Relaxed surfaces of TlBi5B10O24 (Pc)

Miller indices refer to the conventional cell with roughly a = 7.7 Å, b = 18.3 Å, c = 6.5 Å, beta = 89.2°. A slab's termination, or an adsorbate's site, needn't be the most stable one. Unless it was free, the lattice is the bulk crystal's, which may come from another functional.

A (010) slab (20 B, 10 Bi, 48 O and 2 Tl atoms), relaxed in r2SCAN+rVV10:
80
Lattice="6.5227 0 0 0.1929 7.7639 0 0 0 33.2191" pbc="T T F"
O 4.129 0.522 7.248
O 4.203 3.527 7.223
O 4.277 5.909 7.195
B 4.226 4.709 7.855
B 4.274 7.101 7.872
Bi 3.597 2.049 8.592
O 4.202 4.695 9.261
O 4.233 7.102 9.278
O 5.515 1.997 9.455
B 3.881 5.895 10.074
Bi 6.36 0.173 10.377
Bi 6.446 3.793 10.422
O 2.535 5.904 10.509
O 1.218 1.951 10.806
O 4.884 5.88 11.202
O 3.48 2.093 11.445
B 2.178 2.015 11.802
B 2.053 5.803 11.859
O 1.302 4.545 12.034
O 5.362 0.761 12.14
O 1.211 6.986 12.128
O 5.473 3.212 12.237
B 4.589 2.003 12.404
B 4.471 5.887 12.515
O 3.163 5.803 12.868
O 1.794 1.948 13.133
O 5.36 5.941 13.565
O 4.154 1.988 13.769
Tl 0.224 4.043 13.877
Bi 0.245 7.599 13.914
B 2.819 1.896 14.184
O 2.555 0.624 14.94
O 1.191 5.715 14.921
O 2.461 3.05 15.121
Bi 3.192 5.608 15.47
O 5.813 4.063 15.995
O 5.978 1.699 16.147
B 2.504 0.562 16.3
O 5.734 7.15 16.305
B 2.565 2.931 16.485
B 5.826 2.931 16.734
B 5.766 0.562 16.919
O 2.473 7.15 16.914
O 2.717 1.699 17.072
O 2.552 4.063 17.225
Bi 6.454 5.608 17.749
O 5.723 3.05 18.098
O 5.816 0.624 18.279
O 4.453 5.715 18.298
B 6.08 1.896 19.035
Tl 3.485 4.043 19.342
Bi 3.507 7.599 19.306
O 0.893 1.988 19.45
O 2.099 5.941 19.654
O 5.055 1.948 20.086
O 6.424 5.803 20.351
B 1.209 5.887 20.704
B 1.328 2.003 20.815
O 2.211 3.212 20.982
O 2.101 0.761 21.079
O 4.473 6.986 21.092
O 4.563 4.545 21.185
B 5.439 2.015 21.417
B 5.314 5.803 21.36
O 0.218 2.093 21.774
O 1.623 5.88 22.017
O 4.479 1.951 22.413
O 5.796 5.904 22.71
Bi 3.099 0.173 22.843
Bi 3.185 3.793 22.797
B 0.619 5.895 23.145
O 2.254 1.997 23.764
O 0.972 7.102 23.941
O 0.941 4.695 23.958
Bi 0.336 2.049 24.627
B 1.013 7.101 25.348
B 0.965 4.709 25.364
O 0.867 0.522 25.971
O 0.942 3.527 25.996
O 1.015 5.909 26.024

A (010) slab (40 B, 20 Bi, 96 O and 4 Tl atoms), relaxed in r2SCAN+rVV10 with the first 90 atoms held:
160
Lattice="6.5227 0 0 0.1929 7.7639 0 0 0 51.2643" pbc="T T F"
O 5.817 4.04 16.009
O 5.963 1.682 16.162
B 2.498 0.552 16.283
O 5.737 7.139 16.331
B 2.559 2.911 16.473
B 5.821 2.911 16.746
B 5.76 0.552 16.936
O 2.475 7.139 16.888
O 2.701 1.682 17.057
O 2.555 4.04 17.21
Bi 6.412 5.59 17.75
O 5.721 3.033 18.105
O 5.809 0.619 18.289
O 4.433 5.696 18.306
B 6.084 1.884 19.033
Tl 3.446 4.067 19.33
Bi 3.483 7.609 19.306
O 0.896 1.972 19.436
O 2.098 5.957 19.665
O 5.079 1.938 20.094
O 6.424 5.808 20.325
B 1.196 5.895 20.696
B 1.368 2.004 20.782
O 2.255 3.199 20.933
O 4.478 6.987 21.049
O 2.137 0.782 21.063
O 4.571 4.551 21.145
B 5.311 5.805 21.312
B 5.478 2.026 21.4
O 0.256 2.112 21.759
O 1.589 5.881 22.01
O 4.539 1.968 22.421
O 5.778 5.922 22.663
Bi 3.185 0.19 22.829
Bi 3.248 3.803 22.775
B 0.582 5.9 23.093
O 2.248 2.002 23.738
O 0.877 4.695 23.936
O 0.929 7.104 23.917
Bi 0.311 2.039 24.463
O 4.224 0.505 25.341
O 4.254 3.538 25.309
B 0.922 4.715 25.302
O 4.137 5.912 25.275
B 0.994 7.095 25.284
O 0.963 0.505 25.923
O 0.993 3.538 25.956
B 4.183 4.715 25.962
O 0.876 5.912 25.989
B 4.255 7.095 25.981
Bi 3.573 2.039 26.801
O 4.138 4.695 27.328
O 4.19 7.104 27.347
O 5.51 2.002 27.526
B 3.844 5.9 28.171
Bi 6.446 0.19 28.435
Bi 6.509 3.803 28.49
O 2.517 5.922 28.601
O 1.277 1.968 28.843
O 4.85 5.881 29.254
O 3.517 2.112 29.505
B 2.217 2.026 29.864
B 2.05 5.805 29.952
O 1.31 4.551 30.119
O 5.399 0.782 30.201
O 1.217 6.987 30.215
O 5.516 3.199 30.331
B 4.63 2.004 30.482
B 4.458 5.895 30.568
O 3.162 5.808 30.94
O 1.818 1.938 31.17
O 5.359 5.957 31.6
O 4.158 1.972 31.828
Tl 0.185 4.067 31.935
Bi 0.221 7.609 31.958
B 2.823 1.884 32.232
O 2.547 0.619 32.975
O 1.172 5.696 32.958
O 2.46 3.033 33.159
Bi 3.151 5.59 33.514
O 5.817 4.04 34.054
O 5.963 1.682 34.207
B 2.498 0.552 34.328
O 5.737 7.139 34.376
B 2.559 2.911 34.518
B 5.821 2.911 34.791
O 2.475 7.139 34.934
B 5.76 0.552 34.981
O 2.701 1.682 35.102
O 2.555 4.04 35.256
O 4.127 0.516 7.242
O 4.205 3.522 7.218
O 4.278 5.904 7.19
B 4.225 4.704 7.849
B 4.27 7.096 7.866
Bi 3.592 2.044 8.584
O 4.193 4.69 9.255
O 4.222 7.096 9.273
O 5.508 1.991 9.45
B 3.871 5.89 10.068
Bi 6.353 0.167 10.371
Bi 6.441 3.788 10.413
O 2.525 5.898 10.504
O 1.212 1.945 10.793
O 4.874 5.876 11.197
O 3.474 2.084 11.435
B 2.171 2.008 11.79
B 2.043 5.796 11.854
O 1.289 4.54 12.029
O 5.357 0.756 12.134
O 1.204 6.982 12.124
O 5.465 3.206 12.228
B 4.582 1.996 12.395
B 4.46 5.88 12.509
O 3.153 5.794 12.862
O 1.785 1.942 13.12
O 5.35 5.934 13.561
O 4.146 1.983 13.759
Tl 0.208 4.03 13.872
Bi 0.237 7.589 13.91
B 2.808 1.888 14.171
O 2.546 0.616 14.922
O 1.175 5.702 14.909
O 2.45 3.038 15.109
Bi 3.175 5.589 15.457
Bi 6.436 5.589 35.808
O 5.711 3.038 36.156
O 5.807 0.616 36.343
O 4.436 5.702 36.355
B 6.07 1.888 37.093
Tl 3.47 4.03 37.392
Bi 3.498 7.589 37.355
O 0.884 1.983 37.505
O 2.088 5.934 37.704
O 5.046 1.942 38.145
O 6.414 5.794 38.402
B 1.199 5.88 38.755
B 1.32 1.996 38.869
O 2.204 3.206 39.036
O 2.096 0.756 39.13
O 4.465 6.982 39.14
O 4.551 4.54 39.235
B 5.304 5.796 39.41
B 5.432 2.008 39.474
O 0.212 2.084 39.829
O 1.612 5.876 40.068
O 4.473 1.945 40.471
O 5.786 5.898 40.76
Bi 3.092 0.167 40.893
Bi 3.18 3.788 40.851
B 0.61 5.89 41.196
O 2.246 1.991 41.814
O 0.931 4.69 42.009
O 0.961 7.096 41.992
Bi 0.331 2.044 42.68
B 0.963 4.704 43.415
B 1.009 7.096 43.398
O 0.866 0.516 44.022
O 0.944 3.522 44.047
O 1.017 5.904 44.075
